Relaxed surfaces of Ag2CuSbSe4 (I-42m)

Miller indices refer to the conventional cell with roughly a = 5.8 Å, c = 12.5 Å. A slab's termination, or an adsorbate's site, needn't be the most stable one. Unless it was free, the lattice is the bulk crystal's, which may come from another functional.

A (102) slab with CO added as an adsorbate (Ag16CCu8OSb8Se32), relaxed in RPBE with the first 32 atoms held:
66
Lattice="11.8351 0 0 0 17.356 0 0 0 21.1428" pbc="T T F"
Sb 3.077 1.952 5.951
Sb 8.995 1.952 5.951
Se 1.467 3.979 5.986
Se 7.384 3.979 5.986
Se 1.259 0.071 6.143
Se 7.177 0.071 6.143
Se 1.388 8.647 6.07
Se 7.305 8.647 6.07
Se 1.654 12.777 6.16
Se 7.571 12.777 6.16
Ag 2.509 6.269 6.473
Ag 8.427 6.269 6.473
Ag 2.407 15.154 6.607
Ag 8.324 15.154 6.607
Cu 2.48 10.691 6.688
Cu 8.397 10.691 6.688
Se 4.371 10.811 8.114
Se 10.289 10.811 8.114
Cu 0 0 8.239
Cu 5.918 0 8.239
Se 4.505 2.042 8.212
Se 10.423 2.042 8.212
Ag 0 4.339 8.239
Ag 5.918 4.339 8.239
Sb 0 8.678 8.239
Sb 5.918 8.678 8.239
Ag 0 13.017 8.239
Ag 5.918 13.017 8.239
Se 4.505 15.314 8.267
Se 10.423 15.314 8.267
Se 4.371 6.545 8.364
Se 10.289 6.545 8.364
Se 1.653 0.186 10.067
Se 7.491 0.257 10.097
Se 1.507 4.595 10.409
Se 7.402 4.613 10.425
Cu 2.988 6.531 10.416
Cu 8.901 6.536 10.413
Se 1.523 8.528 10.421
Se 7.476 8.565 10.376
Sb 2.878 15.207 10.387
Sb 8.768 15.318 10.387
Ag 3.137 2.424 10.544
Ag 9.042 2.455 10.536
Ag 3.101 10.603 10.548
Ag 8.897 10.777 10.562
Se 0.707 12.44 10.938
Se 6.649 12.545 10.893
Cu 11.579 14.325 11.794
Ag 5.638 0.58 11.915
Ag 11.688 0.671 11.856
Ag 5.303 8.839 12.014
Ag 11.106 8.852 11.989
Se 4.944 11.425 12.224
Se 10.797 11.395 12.261
Se 10.072 6.58 12.544
Se 4.275 15.718 12.5
Se 10.132 15.93 12.521
Se 4.157 6.61 12.552
Sb 0.171 4.799 12.716
Sb 6.06 4.797 12.732
Cu 5.904 13.993 12.749
Se 4.517 2.729 12.807
Se 10.463 2.731 12.786
C 6.855 13.893 14.331
O 7.42 13.832 15.328

A (102) slab with H added as an adsorbate (Ag16Cu8HSb8Se32), relaxed in RPBE with the first 32 atoms held:
65
Lattice="11.8351 0 0 0 17.356 0 0 0 21.1428" pbc="T T F"
Sb 3.077 1.952 5.951
Sb 8.995 1.952 5.951
Se 1.467 3.979 5.986
Se 7.384 3.979 5.986
Se 1.259 0.071 6.143
Se 7.177 0.071 6.143
Se 1.388 8.647 6.07
Se 7.305 8.647 6.07
Se 1.654 12.777 6.16
Se 7.571 12.777 6.16
Ag 2.509 6.269 6.473
Ag 8.427 6.269 6.473
Ag 2.407 15.154 6.607
Ag 8.324 15.154 6.607
Cu 2.48 10.691 6.688
Cu 8.397 10.691 6.688
Se 4.371 10.811 8.114
Se 10.289 10.811 8.114
Cu 0 0 8.239
Cu 5.918 0 8.239
Se 4.505 2.042 8.212
Se 10.423 2.042 8.212
Ag 0 4.339 8.239
Ag 5.918 4.339 8.239
Sb 0 8.678 8.239
Sb 5.918 8.678 8.239
Ag 0 13.017 8.239
Ag 5.918 13.017 8.239
Se 4.505 15.314 8.267
Se 10.423 15.314 8.267
Se 4.371 6.545 8.364
Se 10.289 6.545 8.364
Se 1.588 0.158 10.14
Se 7.348 0.183 10.219
Sb 2.788 15.16 10.307
Se 1.478 4.568 10.424
Se 7.393 4.61 10.428
Cu 2.986 6.487 10.433
Cu 8.872 6.57 10.429
Se 1.628 8.549 10.358
Se 7.519 8.672 10.405
Sb 8.799 15.365 10.395
Ag 3.101 2.408 10.515
Ag 8.976 2.417 10.497
Ag 3.239 10.695 10.619
Ag 9.121 10.825 10.647
Se 7.421 13.121 10.58
Se 0.943 12.471 10.843
Ag 11.58 0.477 11.938
Ag 11.322 8.649 11.936
Cu 5.497 13.486 11.892
Ag 5.403 8.642 12.023
Ag 5.458 0.345 12.074
Cu 11.251 13.758 12.108
Se 11.146 11.296 12.312
Se 4.206 15.381 12.465
Se 4.131 6.487 12.588
Se 10.034 6.536 12.576
Se 4.903 11.247 12.634
Se 10.09 15.661 12.63
Sb 0.093 4.698 12.717
Sb 6.042 4.689 12.746
Se 4.483 2.623 12.782
Se 10.388 2.622 12.764
H 3.766 11.431 13.574

A (102) slab with H added as an adsorbate (Ag16Cu8HSb8Se32), relaxed in RPBE with the first 32 atoms held:
65
Lattice="11.8351 0 0 0 17.356 0 0 0 21.1428" pbc="T T F"
Sb 3.077 1.952 5.951
Sb 8.995 1.952 5.951
Se 1.467 3.979 5.986
Se 7.384 3.979 5.986
Se 1.259 0.071 6.143
Se 7.177 0.071 6.143
Se 1.388 8.647 6.07
Se 7.305 8.647 6.07
Se 1.654 12.777 6.16
Se 7.571 12.777 6.16
Ag 2.509 6.269 6.473
Ag 8.427 6.269 6.473
Ag 2.407 15.154 6.607
Ag 8.324 15.154 6.607
Cu 2.48 10.691 6.688
Cu 8.397 10.691 6.688
Se 4.371 10.811 8.114
Se 10.289 10.811 8.114
Cu 0 0 8.239
Cu 5.918 0 8.239
Se 4.505 2.042 8.212
Se 10.423 2.042 8.212
Ag 0 4.339 8.239
Ag 5.918 4.339 8.239
Sb 0 8.678 8.239
Sb 5.918 8.678 8.239
Ag 0 13.017 8.239
Ag 5.918 13.017 8.239
Se 4.505 15.314 8.267
Se 10.423 15.314 8.267
Se 4.371 6.545 8.364
Se 10.289 6.545 8.364
Se 7.554 0.235 10.073
Se 1.59 0.315 10.052
Cu 2.875 6.493 10.319
Se 7.515 4.502 10.388
Cu 8.972 6.481 10.438
Se 1.526 8.531 10.426
Se 7.469 8.483 10.401
Sb 2.721 15.314 10.351
Sb 8.751 15.262 10.384
Se 1.461 4.537 10.47
Ag 9.197 2.374 10.614
Ag 3.214 2.46 10.566
Ag 9.136 10.45 10.584
Ag 3.135 10.577 10.573
Se 0.746 12.381 10.927
Se 6.554 12.643 10.995
Cu 11.637 14.3 11.719
Ag 5.668 0.265 11.837
Cu 5.565 14.561 11.753
Ag 11.594 0.592 11.871
Ag 11.179 8.77 12.081
Ag 5.393 9.068 12.087
Se 4.544 6.568 12.25
Se 10.879 11.331 12.301
Se 4.822 11.543 12.312
Se 10.132 15.818 12.528
Se 10.074 6.532 12.607
Se 3.902 15.859 12.635
Se 4.721 2.582 12.774
Sb 6.4 4.489 12.756
Sb 0.174 4.759 12.796
Se 10.489 2.676 12.925
H 3.804 6.378 13.527
